Relaxed point defects in NbSbO5 (Cc)

Each is one defect in a periodic cell, named by the atoms that it adds and removes. Nearby atoms may have rearranged, and its site needn't be the most stable one. Unless it was free, the lattice is the bulk crystal's, which may come from another functional.

One O vacancy (Nb12O59Sb12), relaxed in HSE06:
83
Lattice="5.1238 -7.2208 5.369 10.2475 0 10.738 2.4713 -7.2208 15.9328" pbc="T T T"
O 2.68 -2.062 4.67
O 3.805 -4.453 5.461
O 4.935 -6.821 6.644
O 4.79 -1.913 6.675
O 2.087 -2.848 7.306
O 5.929 -4.568 7.866
O 6.964 -6.866 8.719
O 6.915 -2.066 8.71
Sb 8.773 -6.044 9.22
O 4.087 -3.03 9.24
Sb 8.728 -1.237 9.217
Nb 5.814 -8.374 9.379
Nb 5.839 -3.622 9.389
O 7.811 -4.476 10.042
O 5.298 -5.163 10.477
O 2.495 -4.581 10.68
O 8.885 -6.863 10.935
O 8.855 -2.08 10.925
O 6.274 -7.615 11.343
O 6.253 -2.845 11.331
Sb 8.097 -8.397 11.81
Sb 8.082 -3.601 11.84
O 3.467 -6.748 11.952
Nb 5.17 -6.075 12.04
O 9.918 -4.324 12.039
O 7.159 -5.202 12.675
O 4.625 -4.549 13.114
O 11.102 -6.957 13.234
O 11.088 -2.139 13.242
O 8.165 -7.632 13.558
O 8.212 -2.847 13.582
O 5.606 -6.855 13.989
O 12.082 -4.457 14.027
Sb 7.329 -10.719 14.537
Sb 7.433 -6.069 14.473
Nb 4.487 -8.372 14.688
O 9.265 -5.368 14.661
Nb 10.986 -5.991 14.778
O 6.48 -9.225 15.366
O 12.952 -6.865 15.461
O 10.423 -7.559 15.851
O 7.58 -6.87 16.199
O 5.007 -7.609 16.629
O 11.295 -5.138 16.619
Sb 6.816 -8.355 17.17
O 8.602 -9.134 17.338
Sb 13.306 -5.916 17.274
Nb 10.359 -8.477 17.398
Nb 10.286 -3.676 17.363
O 5.852 -9.956 17.946
O 12.159 -7.77 18.079
O 9.726 -6.932 18.501
O 6.916 -12.358 18.755
O 6.913 -7.56 18.886
O 10.843 -4.504 19.304
O 10.689 -9.326 19.409
Sb 6.119 -10.856 19.709
Sb 12.522 -8.547 19.841
O 7.937 -10.115 19.942
Nb 9.612 -10.835 20.039
O 14.337 -7.732 20.005
Nb 9.641 -6.026 20.042
O 11.629 -11.707 20.707
O 11.617 -6.909 20.676
O 9.107 -12.354 21.145
O 15.498 -9.873 21.246
O 9.097 -7.526 21.153
O 12.667 -9.291 21.583
O 10.057 -10.025 22.012
Sb 11.875 -10.803 22.499
Sb 11.888 -6.03 22.458
Nb 9.037 -13.316 22.685
O 13.697 -11.533 22.727
Nb 8.969 -8.481 22.693
O 10.944 -7.585 23.341
O 10.975 -12.394 23.362
O 14.932 -9.363 23.937
O 11.983 -9.973 24.216
O 13.028 -7.732 25.332
O 13.072 -12.535 25.378
O 14.221 -9.913 26.533
O 15.231 -12.393 27.331
Nb 14.09 -10.888 28.052
